Relaxed structures from a DFT study of GeCl4 adsorbed on Si(100)-(2×1), with one H on each dimer atom

They can include metastable forms and reference structures, such as a clean host or a free molecule. Learned potentials proposed many of the starting structures, and made any amorphous part.

A slab (Cl4GeH24Si56), relaxed in r2SCAN+rVV10 with the first 32 atoms held:
85
Lattice="10.8715 0 0 0 10.8715 0 0 0 31" pbc="T T F"
H 0.806 0.806 5.006
H 6.239 0.804 5
H 1.912 1.912 5.006
H 7.35 1.914 5
H 3.524 3.524 5.006
H 8.957 3.522 5
H 4.63 4.63 5.006
H 10.068 4.632 5
H 0.804 6.239 5
H 6.242 6.242 5.006
H 7.348 7.348 5.006
H 1.914 7.35 5
H 3.522 8.957 5
H 8.959 8.959 5.006
H 4.632 10.068 5
H 10.066 10.066 5.006
Si 0 0 5.928
Si 5.436 0 5.928
Si 2.718 2.718 5.928
Si 8.154 2.718 5.928
Si 0 5.436 5.928
Si 5.436 5.436 5.928
Si 2.718 8.154 5.928
Si 8.154 8.154 5.928
Si 4.077 1.359 7.287
Si 9.513 1.359 7.287
Si 1.359 4.077 7.287
Si 6.795 4.077 7.287
Si 4.077 6.795 7.287
Si 9.513 6.795 7.287
Si 1.359 9.513 7.287
Si 6.795 9.513 7.287
Si 8.131 0.025 8.643
Si 5.46 2.696 8.643
Si 10.847 2.743 8.645
Si 8.178 5.412 8.645
Si 2.694 5.458 8.643
Si 0.022 8.13 8.643
Si 5.414 8.176 8.644
Si 2.74 10.85 8.644
Si 1.357 1.361 9.919
Si 4.077 4.077 9.916
Si 6.796 6.793 9.919
Si 9.513 9.513 9.916
Si 6.801 1.366 10.083
Si 9.512 4.077 10.089
Si 1.352 6.789 10.083
Si 4.077 9.513 10.08
Si 10.868 0.002 11.233
Si 2.717 2.722 11.233
Si 5.437 5.433 11.233
Si 8.157 8.153 11.233
Si 5.441 0.006 11.472
Si 8.157 2.722 11.497
Si 10.868 5.433 11.497
Si 2.712 8.149 11.472
Si 9.592 1.282 12.738
Si 4.009 1.436 12.713
Si 1.436 3.998 12.737
Si 6.717 4.157 12.738
Si 4.144 6.719 12.712
Si 9.432 6.873 12.738
Si 6.871 9.446 12.712
Si 1.282 9.581 12.713
Si 2.234 0.485 13.925
Si 0.538 2.181 13.939
Si 4.924 3.223 13.945
Si 3.229 4.932 13.945
Si 7.615 5.975 13.939
Si 5.919 7.671 13.924
Si 10.367 8.666 13.945
Si 8.658 10.361 13.945
H 2.609 0.109 15.321
H 5.282 2.837 15.342
H 2.87 5.318 15.341
H 5.544 8.046 15.32
H 10.753 8.307 15.341
H 8.273 10.719 15.341
H 0.215 2.504 15.355
H 7.937 5.653 15.355
Cl 8.265 2.841 16.315
Cl 10.747 5.321 16.326
Ge 9.506 4.076 17.51
Cl 10.73 2.844 18.718
Cl 8.282 5.295 18.731

A slab (Cl4GeH24Si56), relaxed in r2SCAN+rVV10 with the first 32 atoms held:
85
Lattice="10.8715 0 0 0 10.8715 0 0 0 31" pbc="T T F"
H 0.806 0.806 5.006
H 6.239 0.804 5
H 1.912 1.912 5.006
H 7.35 1.914 5
H 3.524 3.524 5.006
H 8.957 3.522 5
H 4.63 4.63 5.006
H 10.068 4.632 5
H 0.804 6.239 5
H 6.242 6.242 5.006
H 7.348 7.348 5.006
H 1.914 7.35 5
H 3.522 8.957 5
H 8.959 8.959 5.006
H 4.632 10.068 5
H 10.066 10.066 5.006
Si 0 0 5.928
Si 5.436 0 5.928
Si 2.718 2.718 5.928
Si 8.154 2.718 5.928
Si 0 5.436 5.928
Si 5.436 5.436 5.928
Si 2.718 8.154 5.928
Si 8.154 8.154 5.928
Si 4.077 1.359 7.287
Si 9.513 1.359 7.287
Si 1.359 4.077 7.287
Si 6.795 4.077 7.287
Si 4.077 6.795 7.287
Si 9.513 6.795 7.287
Si 1.359 9.513 7.287
Si 6.795 9.513 7.287
Si 8.132 0.025 8.643
Si 5.46 2.696 8.643
Si 10.848 2.742 8.645
Si 8.178 5.412 8.645
Si 2.694 5.458 8.643
Si 0.023 8.13 8.643
Si 5.414 8.176 8.644
Si 2.74 10.85 8.644
Si 1.358 1.361 9.919
Si 4.077 4.077 9.916
Si 6.797 6.793 9.919
Si 9.513 9.513 9.916
Si 6.801 1.366 10.083
Si 9.513 4.077 10.089
Si 1.353 6.788 10.083
Si 4.077 9.513 10.081
Si 10.868 0.002 11.233
Si 2.717 2.722 11.234
Si 5.437 5.433 11.233
Si 8.157 8.153 11.233
Si 5.441 0.006 11.472
Si 8.157 2.722 11.497
Si 10.868 5.433 11.497
Si 2.713 8.149 11.472
Si 9.593 1.282 12.738
Si 4.009 1.436 12.713
Si 1.437 3.997 12.738
Si 6.717 4.157 12.737
Si 4.145 6.718 12.713
Si 9.433 6.873 12.738
Si 6.871 9.445 12.713
Si 1.282 9.581 12.713
Si 2.234 0.485 13.925
Si 0.537 2.181 13.939
Si 4.925 3.223 13.945
Si 3.23 4.932 13.945
Si 7.616 5.974 13.939
Si 5.92 7.67 13.925
Si 10.367 8.666 13.945
Si 8.658 10.361 13.945
H 2.609 0.109 15.321
H 5.284 2.837 15.342
H 2.871 5.317 15.342
H 5.545 8.045 15.321
H 10.753 8.308 15.342
H 8.273 10.72 15.342
H 0.213 2.505 15.355
H 7.939 5.65 15.355
Cl 8.276 2.843 16.345
Cl 10.757 5.323 16.326
Ge 9.512 4.096 17.525
Cl 8.285 5.336 18.722
Cl 10.734 2.886 18.756

A slab (Cl4GeH24Si56), relaxed in r2SCAN+rVV10 with the first 32 atoms held:
85
Lattice="10.8715 0 0 0 10.8715 0 0 0 31" pbc="T T F"
H 0.806 0.806 5.006
H 6.239 0.804 5
H 1.912 1.912 5.006
H 7.35 1.914 5
H 3.524 3.524 5.006
H 8.957 3.522 5
H 4.63 4.63 5.006
H 10.068 4.632 5
H 0.804 6.239 5
H 6.242 6.242 5.006
H 7.348 7.348 5.006
H 1.914 7.35 5
H 3.522 8.957 5
H 8.959 8.959 5.006
H 4.632 10.068 5
H 10.066 10.066 5.006
Si 0 0 5.928
Si 5.436 0 5.928
Si 2.718 2.718 5.928
Si 8.154 2.718 5.928
Si 0 5.436 5.928
Si 5.436 5.436 5.928
Si 2.718 8.154 5.928
Si 8.154 8.154 5.928
Si 4.077 1.359 7.287
Si 9.513 1.359 7.287
Si 1.359 4.077 7.287
Si 6.795 4.077 7.287
Si 4.077 6.795 7.287
Si 9.513 6.795 7.287
Si 1.359 9.513 7.287
Si 6.795 9.513 7.287
Si 8.131 0.024 8.644
Si 5.459 2.697 8.643
Si 10.848 2.74 8.644
Si 8.175 5.413 8.644
Si 2.696 5.46 8.644
Si 0.026 8.13 8.642
Si 5.412 8.177 8.644
Si 2.742 10.846 8.643
Si 1.359 1.355 9.915
Si 4.079 4.079 9.919
Si 6.792 6.793 9.92
Si 9.517 9.514 9.914
Si 6.795 1.362 10.083
Si 9.511 4.077 10.083
Si 1.361 6.796 10.085
Si 4.075 9.511 10.086
Si 2.72 2.713 11.225
Si 5.431 5.439 11.243
Si 8.16 8.152 11.225
Si 0.001 10.87 11.237
Si 5.435 0.002 11.48
Si 8.152 2.72 11.487
Si 0 5.436 11.48
Si 2.718 8.153 11.493
Si 9.588 1.283 12.726
Si 4.001 1.435 12.723
Si 1.435 3.995 12.709
Si 6.717 4.155 12.732
Si 4.148 6.719 12.745
Si 9.438 6.871 12.722
Si 6.877 9.438 12.708
Si 1.283 9.59 12.735
Si 2.211 0.514 13.947
Si 0.507 2.215 13.94
Si 4.926 3.223 13.946
Si 3.214 4.915 13.942
Si 7.651 5.946 13.946
Si 5.955 7.654 13.932
Si 10.359 8.662 13.945
Si 8.657 10.364 13.941
H 2.59 0.152 15.344
H 0.133 2.601 15.333
H 5.3 2.841 15.341
H 2.795 5.255 15.331
H 8.033 5.575 15.341
H 5.612 8.081 15.317
H 10.724 8.281 15.343
H 8.27 10.737 15.335
Cl 2.736 8.066 16.563
Cl 5.184 5.693 17.291
Ge 4.202 7.446 17.963
Cl 5.618 8.994 18.236
Cl 3.252 7.029 19.807

A slab (Cl4GeH24Si56), relaxed in r2SCAN+rVV10 with the first 32 atoms held:
85
Lattice="10.8715 0 0 0 10.8715 0 0 0 31" pbc="T T F"
H 0.806 0.806 5.006
H 6.239 0.804 5
H 1.912 1.912 5.006
H 7.35 1.914 5
H 3.524 3.524 5.006
H 8.957 3.522 5
H 4.63 4.63 5.006
H 10.068 4.632 5
H 0.804 6.239 5
H 6.242 6.242 5.006
H 7.348 7.348 5.006
H 1.914 7.35 5
H 3.522 8.957 5
H 8.959 8.959 5.006
H 4.632 10.068 5
H 10.066 10.066 5.006
Si 0 0 5.928
Si 5.436 0 5.928
Si 2.718 2.718 5.928
Si 8.154 2.718 5.928
Si 0 5.436 5.928
Si 5.436 5.436 5.928
Si 2.718 8.154 5.928
Si 8.154 8.154 5.928
Si 4.077 1.359 7.287
Si 9.513 1.359 7.287
Si 1.359 4.077 7.287
Si 6.795 4.077 7.287
Si 4.077 6.795 7.287
Si 9.513 6.795 7.287
Si 1.359 9.513 7.287
Si 6.795 9.513 7.287
Si 8.131 0.024 8.644
Si 5.459 2.697 8.644
Si 10.848 2.741 8.644
Si 8.175 5.413 8.643
Si 2.695 5.46 8.644
Si 0.026 8.131 8.643
Si 5.412 8.177 8.644
Si 2.741 10.846 8.642
Si 1.358 1.355 9.914
Si 4.078 4.081 9.919
Si 6.792 6.794 9.918
Si 9.516 9.514 9.916
Si 6.794 1.361 10.083
Si 9.51 4.078 10.082
Si 1.361 6.798 10.086
Si 4.074 9.511 10.086
Si 0.001 -0.001 11.237
Si 2.718 2.713 11.224
Si 5.432 5.441 11.242
Si 8.157 8.153 11.226
Si 5.434 0.001 11.481
Si 8.152 2.721 11.486
Si 10.869 5.438 11.479
Si 2.717 8.155 11.495
Si 9.588 1.285 12.725
Si 3.999 1.436 12.722
Si 1.433 3.997 12.707
Si 6.716 4.155 12.73
Si 4.153 6.725 12.744
Si 9.435 6.872 12.723
Si 6.874 9.437 12.711
Si 1.28 9.59 12.738
Si 2.208 0.518 13.945
Si 0.505 2.219 13.94
Si 4.926 3.223 13.945
Si 3.218 4.918 13.93
Si 7.649 5.945 13.946
Si 5.957 7.655 13.944
Si 10.353 8.663 13.947
Si 8.654 10.367 13.939
H 2.589 0.162 15.344
H 0.132 2.605 15.334
H 5.295 2.844 15.341
H 2.793 5.259 15.315
H 8.03 5.57 15.341
H 5.618 8.066 15.335
H 10.706 8.283 15.345
H 8.269 10.742 15.332
Cl 2.76 8.201 16.439
Cl 5.029 5.746 17.415
Ge 3.24 6.765 17.92
Cl 1.649 5.384 18.108
Cl 3.514 7.762 19.764

A slab (Cl4GeH24Si56), relaxed in r2SCAN+rVV10 with the first 32 atoms held:
85
Lattice="10.8715 0 0 0 10.8715 0 0 0 31" pbc="T T F"
H 0.806 0.806 5.006
H 6.239 0.804 5
H 1.912 1.912 5.006
H 7.35 1.914 5
H 3.524 3.524 5.006
H 8.957 3.522 5
H 4.63 4.63 5.006
H 10.068 4.632 5
H 0.804 6.239 5
H 6.242 6.242 5.006
H 7.348 7.348 5.006
H 1.914 7.35 5
H 3.522 8.957 5
H 8.959 8.959 5.006
H 4.632 10.068 5
H 10.066 10.066 5.006
Si 0 0 5.928
Si 5.436 0 5.928
Si 2.718 2.718 5.928
Si 8.154 2.718 5.928
Si 0 5.436 5.928
Si 5.436 5.436 5.928
Si 2.718 8.154 5.928
Si 8.154 8.154 5.928
Si 4.077 1.359 7.287
Si 9.513 1.359 7.287
Si 1.359 4.077 7.287
Si 6.795 4.077 7.287
Si 4.077 6.795 7.287
Si 9.513 6.795 7.287
Si 1.359 9.513 7.287
Si 6.795 9.513 7.287
Si 8.142 0.02 8.647
Si 5.444 2.699 8.648
Si 10.845 2.744 8.648
Si 2.704 5.432 8.633
Si 8.181 5.409 8.645
Si 0.009 8.16 8.639
Si 5.418 8.176 8.642
Si 2.743 10.85 8.647
Si 1.358 1.363 9.922
Si 6.803 6.795 9.915
Si 4.05 4.047 9.959
Si 1.353 6.788 10.005
Si 9.531 9.547 9.966
Si 6.794 1.359 10.06
Si 9.51 4.072 10.098
Si 4.088 9.517 10.08
Si 5.44 5.423 11.218
Si 8.158 8.161 11.239
Si 0.042 0.045 11.306
Si 2.677 2.679 11.308
Si 0.007 5.487 11.437
Si 2.719 8.096 11.4
Si 5.456 0.015 11.479
Si 8.134 2.697 11.485
Si 1.44 4.099 12.714
Si 6.7 4.142 12.722
Si 4.165 6.723 12.684
Si 9.43 6.867 12.727
Si 6.886 9.448 12.73
Si 1.3 9.482 12.664
Si 9.564 1.287 12.791
Si 4.02 1.419 12.771
Si 7.62 5.943 13.928
Si 5.937 7.654 13.92
Si 10.66 3.018 13.974
Si 4.918 3.242 13.985
H 9.568 4.042 14.014
Si 3.241 4.979 13.955
Si 10.384 8.629 13.958
Si 8.676 10.335 13.994
Si 2.814 10.663 13.981
H 3.837 9.719 14.514
H 2.856 5.431 15.319
H 7.952 5.578 15.331
H 5.548 8.008 15.315
H 10.791 8.248 15.339
H 5.316 2.888 15.377
H 8.287 10.688 15.388
Cl 1.731 0.387 15.649
Ge 0.195 3.271 16.333
Cl 10.44 5.304 16.748
Cl 2.166 3.251 17.198
Cl 9.843 1.976 17.538
